Relaxed surfaces of PtNi2 (Amm2)

Miller indices refer to the conventional cell with roughly a = 7.5 Å, b = 3.7 Å, c = 31.7 Å. A slab's termination, or an adsorbate's site, needn't be the most stable one. Unless it was free, the lattice is the bulk crystal's, which may come from another functional.

A (001) slab (24 Ni and 12 Pt atoms, net moment 19.8 μB), relaxed in RPBE with the first 20 atoms held:
36
Lattice="3.7965 0 0 0 7.585 0 0 0 28.296" pbc="T T F"
Pt 1.898 0 5.875
Pt 0 1.907 5.895
Pt 1.898 3.793 5.888
Pt 0 5.678 5.895
Ni 0 0 7.672
Ni 1.898 1.941 7.714
Ni 1.898 5.644 7.714
Ni 0 3.793 7.75
Pt 1.898 0 9.429
Ni 0 1.913 9.426
Ni 1.898 3.793 9.425
Ni 0 5.672 9.426
Ni 1.898 1.946 11.13
Ni 0 3.793 11.092
Ni 1.898 5.639 11.13
Ni 0 0 11.176
Ni 1.898 0 12.76
Ni 0 1.922 12.758
Ni 1.898 3.793 12.766
Ni 0 5.663 12.758
Ni 0 0 14.362
Ni 1.898 1.893 14.383
Ni 0 3.793 14.4
Ni 1.898 5.692 14.383
Ni 1.898 0 16.01
Ni 0 1.847 16.018
Ni 1.898 3.793 16.008
Ni 0 5.738 16.018
Pt 1.898 1.826 17.815
Pt 0 3.793 17.807
Pt 1.898 5.759 17.815
Ni 0 0 17.868
Pt 1.898 0 19.876
Pt 0 1.872 19.876
Pt 1.898 3.793 19.902
Pt 0 5.713 19.876

A (001) slab with H2O added as an adsorbate (2 H, 48 Ni, 1 O and 24 Pt atoms, net moment 40.2 μB), relaxed in RPBE with the first 40 atoms held:
75
Lattice="-7.593 0 0 -3.7965 -7.585 0 0 0 28.296" pbc="T T F"
Pt -7.593 -5.678 5.895
Pt -3.797 -5.678 5.895
Pt -5.695 -3.793 5.888
Pt -1.898 -3.793 5.888
Pt -7.593 -1.907 5.895
Pt -3.797 -1.907 5.895
Pt -5.695 0 5.875
Pt -1.898 0 5.875
Ni -9.491 -5.644 7.714
Ni -5.695 -5.644 7.714
Ni -5.695 -1.941 7.714
Ni -1.898 -1.941 7.714
Ni -3.797 0 7.672
Ni 0 0 7.672
Ni -7.593 -3.793 7.75
Ni -3.797 -3.793 7.75
Ni -7.593 -5.672 9.426
Ni -3.797 -5.672 9.426
Ni -5.695 -3.793 9.425
Ni -1.898 -3.793 9.425
Ni -7.593 -1.913 9.426
Ni -3.797 -1.913 9.426
Pt -5.695 0 9.429
Pt -1.898 0 9.429
Ni -9.491 -5.639 11.13
Ni -5.695 -5.639 11.13
Ni -7.593 -3.793 11.092
Ni -3.797 -3.793 11.092
Ni -5.695 -1.946 11.13
Ni -1.898 -1.946 11.13
Ni -3.797 0 11.176
Ni 0 0 11.176
Ni -7.593 -5.663 12.758
Ni -3.797 -5.663 12.758
Ni -5.695 -3.793 12.766
Ni -1.898 -3.793 12.766
Ni -7.593 -1.922 12.758
Ni -3.797 -1.922 12.758
Ni -5.695 0 12.76
Ni -1.898 0 12.76
Ni -9.491 -5.69 14.386
Ni -5.695 -5.693 14.38
Ni -7.593 -3.793 14.402
Ni -3.797 -3.793 14.402
Ni -5.695 -1.894 14.386
Ni -1.898 -1.892 14.38
Ni -3.795 0 14.361
Ni -0.001 0 14.361
Ni -9.491 -7.584 16.002
Ni -7.588 -5.74 16.02
Ni -3.801 -5.74 16.02
Ni -5.695 -3.802 16.01
Ni -1.898 -3.784 16.01
Ni -7.598 -1.846 16.019
Ni -3.791 -1.846 16.019
Ni -1.898 0 16.007
Pt -9.491 -5.761 17.806
Pt -5.695 -5.777 17.831
Pt -7.593 -3.793 17.798
Pt -3.797 -3.793 17.798
Pt -5.695 -1.822 17.801
Pt -1.898 -1.809 17.828
Ni -7.591 -7.584 17.878
Ni -3.798 -7.584 17.878
Pt -5.695 -7.578 19.942
Pt -7.609 -5.699 19.86
Pt -3.781 -5.699 19.86
Pt -5.695 -3.799 19.902
Pt -1.898 -3.777 19.906
Pt -7.579 -1.88 19.857
Pt -3.811 -1.88 19.857
Pt -5.695 0 19.883
H -2.665 -0.798 22.697
H -1.131 -0.798 22.697
O -1.898 -0.199 22.663

A (001) slab with H2O added as an adsorbate (2 H, 48 Ni, 1 O and 24 Pt atoms, net moment 40.1 μB), relaxed in RPBE with the first 40 atoms held:
75
Lattice="-7.593 0 0 -3.7965 -7.585 0 0 0 28.296" pbc="T T F"
Pt -7.593 -5.678 5.895
Pt -3.797 -5.678 5.895
Pt -5.695 -3.793 5.888
Pt -1.898 -3.793 5.888
Pt -7.593 -1.907 5.895
Pt -3.797 -1.907 5.895
Pt -5.695 0 5.875
Pt -1.898 0 5.875
Ni -9.491 -5.644 7.714
Ni -5.695 -5.644 7.714
Ni -5.695 -1.941 7.714
Ni -1.898 -1.941 7.714
Ni -3.797 0 7.672
Ni 0 0 7.672
Ni -7.593 -3.793 7.75
Ni -3.797 -3.793 7.75
Ni -7.593 -5.672 9.426
Ni -3.797 -5.672 9.426
Ni -5.695 -3.793 9.425
Ni -1.898 -3.793 9.425
Ni -7.593 -1.913 9.426
Ni -3.797 -1.913 9.426
Pt -5.695 0 9.429
Pt -1.898 0 9.429
Ni -9.491 -5.639 11.13
Ni -5.695 -5.639 11.13
Ni -7.593 -3.793 11.092
Ni -3.797 -3.793 11.092
Ni -5.695 -1.946 11.13
Ni -1.898 -1.946 11.13
Ni -3.797 0 11.176
Ni 0 0 11.176
Ni -7.593 -5.663 12.758
Ni -3.797 -5.663 12.758
Ni -5.695 -3.793 12.766
Ni -1.898 -3.793 12.766
Ni -7.593 -1.922 12.758
Ni -3.797 -1.922 12.758
Ni -5.695 0 12.76
Ni -1.898 0 12.76
Ni -9.491 -5.691 14.38
Ni -5.695 -5.691 14.384
Ni -7.593 -3.792 14.399
Ni -3.796 -3.792 14.399
Ni -5.695 -1.894 14.384
Ni -1.898 -1.894 14.381
Ni -3.796 0 14.364
Ni 0 0 14.364
Ni -9.491 -7.582 16.007
Ni -7.595 -5.735 16.017
Ni -3.794 -5.736 16.018
Ni -5.696 -3.792 16.011
Ni -1.898 -3.793 16.006
Ni -7.595 -1.85 16.017
Ni -3.794 -1.848 16.018
Ni -1.898 -0.003 16.007
Pt -9.49 -5.752 17.818
Pt -5.695 -5.755 17.805
Pt -7.601 -3.792 17.814
Pt -3.789 -3.792 17.811
Pt -5.695 -1.829 17.806
Pt -1.897 -1.833 17.818
Ni -7.592 -7.584 17.855
Ni -7.592 -0.001 17.855
Pt -9.488 -7.575 19.881
Pt -7.577 -5.724 19.854
Pt -3.806 -5.724 19.852
Pt -5.691 -3.792 19.909
Pt -7.577 -1.86 19.855
Pt -3.806 -1.86 19.852
Pt -1.895 -0.009 19.88
Pt -9.482 -3.791 19.955
O -2.105 -3.815 22.636
H -2.639 -4.628 22.676
H -2.763 -3.099 22.68

A (001) slab with H2O added as an adsorbate (2 H, 48 Ni, 1 O and 24 Pt atoms, net moment 40.2 μB), relaxed in RPBE with the first 32 atoms held:
75
Lattice="-7.593 0 0 -3.7965 -7.585 0 0 0 28.296" pbc="T T F"
Pt -7.593 -5.713 5.921
Pt -3.797 -5.713 5.921
Pt -5.695 -3.793 5.895
Pt -1.898 -3.793 5.895
Pt -7.593 -1.872 5.921
Pt -3.797 -1.872 5.921
Pt -5.695 0 5.921
Pt -1.898 0 5.921
Ni -3.797 0 7.931
Ni 0 0 7.931
Pt -9.491 -5.76 7.982
Pt -5.695 -5.76 7.982
Pt -7.593 -3.793 7.988
Pt -3.797 -3.793 7.988
Pt -5.695 -1.825 7.982
Pt -1.898 -1.825 7.982
Ni -7.593 -5.735 9.777
Ni -3.797 -5.735 9.777
Ni -5.695 -3.793 9.784
Ni -1.898 -3.793 9.784
Ni -7.593 -1.85 9.777
Ni -3.797 -1.85 9.777
Ni -5.695 0 9.791
Ni -1.898 0 9.791
Ni -9.491 -5.692 11.412
Ni -5.695 -5.692 11.412
Ni -7.593 -3.793 11.392
Ni -3.797 -3.793 11.392
Ni -5.695 -1.893 11.412
Ni -1.898 -1.893 11.412
Ni -3.797 0 11.43
Ni 0 0 11.43
Ni -7.594 -5.662 13.036
Ni -3.795 -5.662 13.035
Ni -5.695 -3.791 13.027
Ni -1.898 -3.794 13.027
Ni -7.592 -1.923 13.035
Ni -3.798 -1.923 13.036
Ni -5.695 0 13.032
Ni -1.898 0 13.034
Ni -7.59 0 14.613
Ni -3.8 0 14.612
Ni -9.492 -5.639 14.664
Ni -5.695 -5.638 14.659
Ni -7.593 -3.792 14.702
Ni -3.797 -3.793 14.702
Ni -5.695 -1.946 14.664
Ni -1.898 -1.948 14.659
Ni -7.592 -5.673 16.365
Ni -3.798 -5.671 16.368
Ni -5.695 -3.798 16.37
Ni -1.898 -3.787 16.37
Ni -7.594 -1.914 16.368
Ni -3.795 -1.912 16.365
Pt -5.695 0 16.365
Pt -1.898 0 16.351
Ni -7.593 -3.795 18.038
Ni -3.797 -3.79 18.038
Ni -5.697 -5.657 18.082
Ni -9.489 -5.642 18.074
Ni -5.693 -1.943 18.074
Ni -1.9 -1.928 18.082
Ni -3.783 0 18.122
Ni -0.013 0 18.122
Pt -7.6 -5.675 19.893
Pt -3.791 -5.674 19.889
Pt -5.696 -3.798 19.899
Pt -1.899 -3.787 19.899
Pt -7.587 -1.911 19.889
Pt -3.804 -1.91 19.893
Pt -5.697 0 19.907
Pt -1.899 0 19.949
H -4.869 -6.821 23.04
H -1.072 -0.764 23.04
O -1.674 0 23.043

A (001) slab with NH3 added as an adsorbate (3 H, 1 N, 48 Ni and 24 Pt atoms, net moment 39.9 μB), relaxed in RPBE with the first 40 atoms held:
76
Lattice="-7.593 0 0 -3.7965 -7.585 0 0 0 28.296" pbc="T T F"
Pt -7.593 -5.678 5.895
Pt -3.797 -5.678 5.895
Pt -5.695 -3.793 5.888
Pt -1.898 -3.793 5.888
Pt -7.593 -1.907 5.895
Pt -3.797 -1.907 5.895
Pt -5.695 0 5.875
Pt -1.898 0 5.875
Ni -9.491 -5.644 7.714
Ni -5.695 -5.644 7.714
Ni -5.695 -1.941 7.714
Ni -1.898 -1.941 7.714
Ni -3.797 0 7.672
Ni 0 0 7.672
Ni -7.593 -3.793 7.75
Ni -3.797 -3.793 7.75
Ni -7.593 -5.672 9.426
Ni -3.797 -5.672 9.426
Ni -5.695 -3.793 9.425
Ni -1.898 -3.793 9.425
Ni -7.593 -1.913 9.426
Ni -3.797 -1.913 9.426
Pt -5.695 0 9.429
Pt -1.898 0 9.429
Ni -9.491 -5.639 11.13
Ni -5.695 -5.639 11.13
Ni -7.593 -3.793 11.092
Ni -3.797 -3.793 11.092
Ni -5.695 -1.946 11.13
Ni -1.898 -1.946 11.13
Ni -3.797 0 11.176
Ni 0 0 11.176
Ni -7.593 -5.663 12.758
Ni -3.797 -5.663 12.758
Ni -5.695 -3.793 12.766
Ni -1.898 -3.793 12.766
Ni -7.593 -1.922 12.758
Ni -3.797 -1.922 12.758
Ni -5.695 0 12.76
Ni -1.898 0 12.76
Ni -9.492 -5.692 14.38
Ni -5.695 -5.692 14.386
Ni -7.595 -3.792 14.398
Ni -3.794 -3.792 14.398
Ni -5.695 -1.893 14.386
Ni -1.899 -1.893 14.38
Ni -3.797 0 14.366
Ni 0 0 14.366
Ni -9.492 -7.584 16.005
Ni -7.6 -5.731 16.019
Ni -3.791 -5.732 16.019
Ni -5.695 -3.792 16.001
Ni -1.898 -3.792 16.008
Ni -7.6 -1.854 16.019
Ni -3.791 -1.853 16.019
Ni -1.899 -0.001 16.005
Ni -7.593 -7.584 17.846
Pt -9.492 -5.748 17.827
Pt -5.696 -5.747 17.797
Pt -7.613 -3.792 17.829
Pt -3.78 -3.792 17.823
Pt -5.696 -1.837 17.798
Pt -1.899 -1.837 17.827
Ni 0 -0.001 17.846
Pt -7.565 -5.735 19.84
Pt -3.824 -5.735 19.834
Pt -7.566 -1.851 19.841
Pt -3.824 -1.85 19.834
Pt -9.491 -7.565 19.89
Pt -5.693 -3.793 19.93
Pt -1.898 -0.02 19.889
Pt -9.481 -3.792 20.064
N -1.966 -3.796 22.21
H -2.941 -3.825 22.517
H -9.067 -4.617 22.567
H -1.522 -2.949 22.569
